Relaxed structures from a DFT study of HCO adsorbed on Ru(0001)

They can include metastable forms and reference structures, such as a clean host or a free molecule. Learned potentials proposed many of the starting structures, and made any amorphous part.

A slab (CHORu64), relaxed in rev-vdW-DF2 with the first 32 atoms held:
67
Lattice="10.8425 0 0 -5.4212 9.3898 0 0 0 22.5" pbc="T T F"
Ru 0 1.565 6
Ru 2.711 1.565 6
Ru 5.421 1.565 6
Ru 8.132 1.565 6
Ru -1.355 3.912 6
Ru 1.355 3.912 6
Ru 4.066 3.912 6
Ru 6.777 3.912 6
Ru -2.711 6.26 6
Ru 0 6.26 6
Ru 2.711 6.26 6
Ru 5.421 6.26 6
Ru -4.066 8.607 6
Ru -1.355 8.607 6
Ru 1.355 8.607 6
Ru 4.066 8.607 6
Ru 1.355 0.783 8.138
Ru 4.066 0.783 8.138
Ru 6.777 0.783 8.138
Ru 9.487 0.783 8.138
Ru 0 3.13 8.138
Ru 2.711 3.13 8.138
Ru 5.421 3.13 8.138
Ru 8.132 3.13 8.138
Ru -1.355 5.477 8.138
Ru 1.355 5.477 8.138
Ru 4.066 5.477 8.138
Ru 6.777 5.477 8.138
Ru -2.711 7.825 8.138
Ru 0 7.825 8.138
Ru 2.711 7.825 8.138
Ru 5.421 7.825 8.138
Ru 0.002 1.561 10.272
Ru 2.717 1.561 10.263
Ru 5.428 1.561 10.265
Ru 8.142 1.563 10.272
Ru -1.349 3.904 10.269
Ru 1.357 3.914 10.267
Ru 4.074 3.909 10.265
Ru 6.788 3.912 10.267
Ru -2.704 6.254 10.266
Ru 0.007 6.254 10.266
Ru 2.723 6.259 10.27
Ru 5.423 6.257 10.271
Ru -4.064 8.604 10.258
Ru -1.349 8.603 10.271
Ru 1.366 8.605 10.261
Ru 4.073 8.599 10.276
Ru 9.489 0.749 12.331
Ru 1.361 0.785 12.324
Ru 4.065 0.793 12.326
Ru 6.779 0.782 12.326
Ru 2.706 3.127 12.323
Ru 5.427 3.129 12.324
Ru 1.393 5.486 12.326
Ru 4.068 5.467 12.328
Ru 6.747 5.482 12.328
Ru -2.719 7.825 12.344
Ru 0.015 7.826 12.343
Ru 2.709 7.822 12.329
Ru 5.431 7.824 12.329
Ru 0.035 3.107 12.391
Ru 8.096 3.106 12.391
Ru -1.353 5.492 12.412
H -1.361 7.065 13.452
C -1.328 3.927 13.795
O -1.371 3.834 14.984

A slab (CHORu64), relaxed in rev-vdW-DF2 with the first 32 atoms held:
67
Lattice="10.8425 0 0 -5.4212 9.3898 0 0 0 22.5" pbc="T T F"
Ru 0 1.565 6
Ru 2.711 1.565 6
Ru 5.421 1.565 6
Ru 8.132 1.565 6
Ru -1.355 3.912 6
Ru 1.355 3.912 6
Ru 4.066 3.912 6
Ru 6.777 3.912 6
Ru -2.711 6.26 6
Ru 0 6.26 6
Ru 2.711 6.26 6
Ru 5.421 6.26 6
Ru -4.066 8.607 6
Ru -1.355 8.607 6
Ru 1.355 8.607 6
Ru 4.066 8.607 6
Ru 1.355 0.783 8.138
Ru 4.066 0.783 8.138
Ru 6.777 0.783 8.138
Ru 9.487 0.783 8.138
Ru 0 3.13 8.138
Ru 2.711 3.13 8.138
Ru 5.421 3.13 8.138
Ru 8.132 3.13 8.138
Ru -1.355 5.477 8.138
Ru 1.355 5.477 8.138
Ru 4.066 5.477 8.138
Ru 6.777 5.477 8.138
Ru -2.711 7.825 8.138
Ru 0 7.825 8.138
Ru 2.711 7.825 8.138
Ru 5.421 7.825 8.138
Ru -2.699 6.259 10.245
Ru 0.006 1.562 10.266
Ru 2.711 1.561 10.274
Ru 5.425 1.558 10.274
Ru 8.138 1.557 10.268
Ru -1.35 3.91 10.266
Ru 1.363 3.912 10.266
Ru 4.072 3.915 10.287
Ru 6.783 3.909 10.261
Ru 0.008 6.255 10.272
Ru 2.714 6.252 10.257
Ru 5.43 6.251 10.258
Ru -4.061 8.606 10.273
Ru -1.345 8.607 10.271
Ru 1.359 8.602 10.277
Ru 4.082 8.605 10.278
Ru 1.35 0.78 12.329
Ru 4.059 0.776 12.333
Ru 6.78 0.778 12.328
Ru 9.483 0.8 12.331
Ru -0.001 3.131 12.332
Ru 2.701 3.125 12.334
Ru 5.414 3.088 12.328
Ru 8.143 3.124 12.327
Ru -1.365 5.469 12.328
Ru 1.346 5.472 12.33
Ru -2.686 7.835 12.326
Ru -0.01 7.815 12.332
Ru 2.675 7.846 12.316
Ru 4.076 5.457 12.41
Ru 6.806 5.453 12.396
Ru 5.414 7.829 12.367
C 5.624 5.638 14.009
O 4.904 6.747 14.136
H 5.632 5.005 14.915

A slab (CHORu64), relaxed in rev-vdW-DF2 with the first 32 atoms held:
67
Lattice="10.8425 0 0 -5.4212 9.3898 0 0 0 22.5" pbc="T T F"
Ru 0 1.565 6
Ru 2.711 1.565 6
Ru 5.421 1.565 6
Ru 8.132 1.565 6
Ru -1.355 3.912 6
Ru 1.355 3.912 6
Ru 4.066 3.912 6
Ru 6.777 3.912 6
Ru -2.711 6.26 6
Ru 0 6.26 6
Ru 2.711 6.26 6
Ru 5.421 6.26 6
Ru -4.066 8.607 6
Ru -1.355 8.607 6
Ru 1.355 8.607 6
Ru 4.066 8.607 6
Ru 1.355 0.783 8.138
Ru 4.066 0.783 8.138
Ru 6.777 0.783 8.138
Ru 9.487 0.783 8.138
Ru 0 3.13 8.138
Ru 2.711 3.13 8.138
Ru 5.421 3.13 8.138
Ru 8.132 3.13 8.138
Ru -1.355 5.477 8.138
Ru 1.355 5.477 8.138
Ru 4.066 5.477 8.138
Ru 6.777 5.477 8.138
Ru -2.711 7.825 8.138
Ru 0 7.825 8.138
Ru 2.711 7.825 8.138
Ru 5.421 7.825 8.138
Ru 2.719 6.249 10.239
Ru 0.01 1.565 10.276
Ru 2.717 1.557 10.274
Ru 5.427 1.572 10.274
Ru 8.132 1.564 10.268
Ru -1.354 3.907 10.269
Ru 1.359 3.907 10.27
Ru 4.074 3.907 10.273
Ru 6.783 3.909 10.267
Ru -2.706 6.257 10.268
Ru 0.012 6.26 10.273
Ru 5.421 6.259 10.267
Ru -4.059 8.604 10.271
Ru -1.348 8.604 10.273
Ru 1.374 8.598 10.267
Ru 4.071 8.599 10.252
Ru 1.364 0.778 12.335
Ru 4.048 0.789 12.327
Ru 9.524 0.797 12.319
Ru 0.001 3.132 12.329
Ru 2.714 3.126 12.331
Ru 5.414 3.155 12.331
Ru 8.141 3.151 12.331
Ru -1.36 5.474 12.331
Ru 1.354 5.468 12.327
Ru 4.067 5.487 12.328
Ru 6.777 5.479 12.333
Ru -2.714 7.824 12.331
Ru -0.022 7.797 12.326
Ru 5.427 7.822 12.334
Ru 6.774 0.79 12.365
Ru 2.708 7.837 12.447
C 2.239 8.527 14.247
O 7.021 0.222 14.407
H 2.521 7.992 15.181

A slab (CHORu64), relaxed in rev-vdW-DF2 with the first 32 atoms held:
67
Lattice="10.8425 0 0 -5.4212 9.3898 0 0 0 22.5" pbc="T T F"
Ru 0 1.565 6
Ru 2.711 1.565 6
Ru 5.421 1.565 6
Ru 8.132 1.565 6
Ru -1.355 3.912 6
Ru 1.355 3.912 6
Ru 4.066 3.912 6
Ru 6.777 3.912 6
Ru -2.711 6.26 6
Ru 0 6.26 6
Ru 2.711 6.26 6
Ru 5.421 6.26 6
Ru -4.066 8.607 6
Ru -1.355 8.607 6
Ru 1.355 8.607 6
Ru 4.066 8.607 6
Ru 1.355 0.783 8.138
Ru 4.066 0.783 8.138
Ru 6.777 0.783 8.138
Ru 9.487 0.783 8.138
Ru 0 3.13 8.138
Ru 2.711 3.13 8.138
Ru 5.421 3.13 8.138
Ru 8.132 3.13 8.138
Ru -1.355 5.477 8.138
Ru 1.355 5.477 8.138
Ru 4.066 5.477 8.138
Ru 6.777 5.477 8.138
Ru -2.711 7.825 8.138
Ru 0 7.825 8.138
Ru 2.711 7.825 8.138
Ru 5.421 7.825 8.138
Ru 1.367 8.607 10.245
Ru 0.003 1.56 10.277
Ru 2.727 1.563 10.278
Ru 5.426 1.564 10.273
Ru 8.142 1.565 10.271
Ru -1.352 3.906 10.274
Ru 1.362 3.904 10.268
Ru 4.072 3.909 10.266
Ru 6.777 3.909 10.274
Ru -2.704 6.263 10.287
Ru 0.006 6.256 10.261
Ru 2.716 6.257 10.266
Ru 5.429 6.26 10.266
Ru -4.062 8.6 10.257
Ru -1.347 8.598 10.258
Ru 4.074 8.602 10.272
Ru 1.319 0.803 12.315
Ru 6.801 0.792 12.326
Ru 9.477 0.772 12.332
Ru 0.004 3.126 12.328
Ru 2.707 3.148 12.331
Ru 5.416 3.128 12.329
Ru 8.125 3.124 12.333
Ru -1.362 5.436 12.328
Ru 1.366 5.471 12.326
Ru 4.065 5.478 12.332
Ru 6.766 5.472 12.334
Ru 2.701 7.816 12.328
Ru 5.413 7.819 12.33
Ru 4.059 0.785 12.368
Ru -2.701 7.805 12.411
Ru 0.031 7.799 12.395
C -1.153 7.984 14.007
O -1.873 9.092 14.138
H -1.146 7.346 14.91

A slab (CHORu64), relaxed in rev-vdW-DF2 with the first 32 atoms held:
67
Lattice="10.8425 0 0 -5.4212 9.3898 0 0 0 22.5" pbc="T T F"
Ru 0 1.565 6
Ru 2.711 1.565 6
Ru 5.421 1.565 6
Ru 8.132 1.565 6
Ru -1.355 3.912 6
Ru 1.355 3.912 6
Ru 4.066 3.912 6
Ru 6.777 3.912 6
Ru -2.711 6.26 6
Ru 0 6.26 6
Ru 2.711 6.26 6
Ru 5.421 6.26 6
Ru -4.066 8.607 6
Ru -1.355 8.607 6
Ru 1.355 8.607 6
Ru 4.066 8.607 6
Ru 1.355 0.783 8.138
Ru 4.066 0.783 8.138
Ru 6.777 0.783 8.138
Ru 9.487 0.783 8.138
Ru 0 3.13 8.138
Ru 2.711 3.13 8.138
Ru 5.421 3.13 8.138
Ru 8.132 3.13 8.138
Ru -1.355 5.477 8.138
Ru 1.355 5.477 8.138
Ru 4.066 5.477 8.138
Ru 6.777 5.477 8.138
Ru -2.711 7.825 8.138
Ru 0 7.825 8.138
Ru 2.711 7.825 8.138
Ru 5.421 7.825 8.138
Ru -1.341 8.611 10.242
Ru 0.005 1.559 10.27
Ru 2.719 1.56 10.261
Ru 5.429 1.564 10.268
Ru 8.14 1.561 10.277
Ru -1.352 3.906 10.269
Ru 1.36 3.908 10.266
Ru 4.073 3.908 10.263
Ru 6.781 3.904 10.255
Ru -2.707 6.257 10.27
Ru 0.006 6.258 10.262
Ru 2.718 6.257 10.262
Ru 5.429 6.258 10.274
Ru -4.061 8.601 10.271
Ru 1.366 8.604 10.271
Ru 4.068 8.604 10.252
Ru 1.351 0.809 12.328
Ru 6.789 0.786 12.33
Ru 9.493 0.782 12.328
Ru 0 3.129 12.326
Ru 2.714 3.124 12.321
Ru 5.415 3.125 12.325
Ru 8.138 3.13 12.328
Ru -1.334 5.45 12.327
Ru 1.354 5.481 12.322
Ru 4.048 5.465 12.326
Ru 0.019 7.808 12.348
Ru 2.706 7.813 12.324
Ru 4.064 0.802 12.35
Ru 6.774 5.458 12.378
Ru -2.721 7.816 12.417
Ru 5.409 7.824 12.378
H -1.337 8.6 13.428
C -3.979 7.103 13.867
O 6.738 7.01 15.042
